Relaxed structures: P63/mmc Hf(0001) on Pnma ZrGe(110)

10 cells of Hf(0001) on 2 of ZrGe(110), with [1-100] along [001]; the film is strained by +1.6% and −2.1% in the plane and +0.0% along its normal. The learned potential PET-MAD placed the film on the substrate, for up to three pairs of terminations. DFT then relaxed up to 6 Å on each side of the interface, with the rest of the substrate held and the rest of the film rigid, and the same atoms of each slab alone.

The strained slab of P63/mmc Hf(0001) alone (Hf50), relaxed in r2SCAN+rVV10:
50
Lattice="5.3993 0 0 0 16.1698 0 0 0 23.04" pbc="T T F"
Hf 2.171 0.873 6.585
Hf 4.872 2.489 6.584
Hf 2.172 4.106 6.585
Hf 4.871 5.723 6.585
Hf 2.171 7.341 6.585
Hf 4.872 8.957 6.584
Hf 2.172 10.574 6.584
Hf 4.871 12.191 6.585
Hf 2.172 13.808 6.585
Hf 4.871 15.425 6.585
Hf 4.021 0.873 8.949
Hf 1.321 2.489 8.95
Hf 4.021 4.106 8.95
Hf 1.322 5.723 8.95
Hf 4.021 7.34 8.949
Hf 1.321 8.958 8.95
Hf 4.02 10.574 8.949
Hf 1.321 12.191 8.949
Hf 4.021 13.808 8.95
Hf 1.322 15.425 8.949
Hf 2.15 0.874 11.521
Hf 4.849 2.491 11.521
Hf 2.15 4.108 11.521
Hf 4.849 5.725 11.521
Hf 2.15 7.342 11.521
Hf 4.849 8.959 11.521
Hf 2.15 10.576 11.521
Hf 4.849 12.193 11.521
Hf 2.15 13.81 11.521
Hf 4.849 15.427 11.521
Hf 4.004 0.869 14.081
Hf 1.304 2.486 14.081
Hf 4.004 4.103 14.081
Hf 1.304 5.72 14.081
Hf 4.004 7.337 14.081
Hf 1.304 8.954 14.081
Hf 4.004 10.57 14.081
Hf 1.304 12.187 14.081
Hf 4.004 13.804 14.081
Hf 1.304 15.421 14.081
Hf 2.157 0.869 16.502
Hf 4.856 2.486 16.502
Hf 2.157 4.103 16.502
Hf 4.856 5.72 16.502
Hf 2.157 7.337 16.502
Hf 4.856 8.954 16.502
Hf 2.157 10.571 16.502
Hf 4.856 12.188 16.502
Hf 2.157 13.805 16.502
Hf 4.856 15.422 16.502

The interface (Ge28Hf50Zr28), relaxed in r2SCAN+rVV10:
106
Lattice="5.3993 0 0 0 16.1698 0 0 0 38.4" pbc="T T F"
Ge 0.64 5.754 7.49
Ge 0.64 13.839 7.49
Zr 3.322 5.12 8.145
Zr 3.322 13.205 8.145
Ge 4.634 7.476 8.613
Ge 4.634 15.561 8.613
Zr 1.991 8.077 8.679
Zr 1.991 16.162 8.679
Ge 1.979 2.696 9.06
Ge 1.979 10.781 9.06
Zr 4.74 1.869 9.78
Zr 4.74 9.954 9.78
Zr 0.687 4.982 10.202
Zr 0.687 13.067 10.202
Ge 3.518 4.162 10.653
Ge 3.518 12.247 10.653
Ge 0.749 7.614 10.999
Ge 0.749 15.699 10.999
Zr 3.386 6.816 11.39
Zr 3.386 14.901 11.39
Zr 1.98 1.883 11.874
Zr 1.98 9.968 11.874
Ge 4.551 1.051 12.364
Ge 4.551 9.136 12.364
Ge 1.874 4.515 12.665
Ge 1.874 12.6 12.665
Zr 4.693 3.694 13.107
Zr 4.693 11.778 13.107
Zr 0.707 6.824 13.61
Zr 0.707 14.909 13.61
Ge 3.513 6.046 14.007
Ge 3.491 14.126 13.985
Ge 0.826 1.366 14.427
Ge 0.906 9.479 14.417
Zr 3.408 0.57 14.869
Zr 3.491 8.659 14.944
Zr 1.99 3.727 15.298
Zr 2.046 11.83 15.354
Ge 4.588 2.909 15.746
Ge 4.723 11.023 15.759
Ge 1.96 6.401 16.017
Ge 1.899 14.494 16.043
Zr 4.689 13.727 16.344
Zr 4.722 5.581 16.411
Zr 0.856 8.646 17.068
Zr 0.678 0.539 17.171
Ge 3.393 15.966 17.725
Ge 0.733 3.187 17.811
Ge 3.644 7.907 17.832
Zr 3.341 2.541 18.139
Zr 4.035 10.757 18.283
Zr 1.842 5.59 18.542
Zr 1.895 13.454 18.515
Ge 1.366 10.706 18.831
Ge 4.6 13.659 19.004
Ge 4.521 5.001 19.073
Hf 0.366 2.513 20.537
Hf 2.968 0.726 20.646
Hf 3.093 7.393 20.703
Hf 0.32 8.921 20.753
Hf 0.417 15.284 20.929
Hf 3.01 4.031 21.048
Hf 3.02 10.581 21.1
Hf 0.356 12.123 21.071
Hf 0.498 5.762 21.237
Hf 3.039 13.738 21.24
Hf 4.838 0.868 23.242
Hf 2.143 2.363 23.338
Hf 2.124 8.834 23.344
Hf 4.953 3.971 23.426
Hf 4.844 7.42 23.406
Hf 2.196 15.475 23.45
Hf 2.336 5.731 23.503
Hf 4.932 10.488 23.456
Hf 2.21 12.104 23.544
Hf 4.971 13.793 23.492
Hf 3.058 0.837 25.947
Hf 0.358 2.454 25.947
Hf 3.058 4.071 25.947
Hf 0.358 5.688 25.947
Hf 3.058 7.305 25.947
Hf 0.358 8.922 25.947
Hf 3.058 10.539 25.947
Hf 0.358 12.156 25.947
Hf 3.058 13.773 25.947
Hf 0.358 15.389 25.947
Hf 4.912 0.831 28.508
Hf 2.212 2.448 28.508
Hf 4.912 4.065 28.508
Hf 2.212 5.682 28.508
Hf 4.912 7.299 28.508
Hf 2.212 8.916 28.508
Hf 4.912 10.533 28.508
Hf 2.212 12.15 28.508
Hf 4.912 13.767 28.508
Hf 2.212 15.384 28.508
Hf 3.065 0.832 30.928
Hf 0.365 2.449 30.928
Hf 3.065 4.066 30.928
Hf 0.365 5.683 30.928
Hf 3.065 7.3 30.928
Hf 0.365 8.917 30.928
Hf 3.065 10.534 30.928
Hf 0.365 12.151 30.928
Hf 3.065 13.768 30.928
Hf 0.365 15.385 30.928
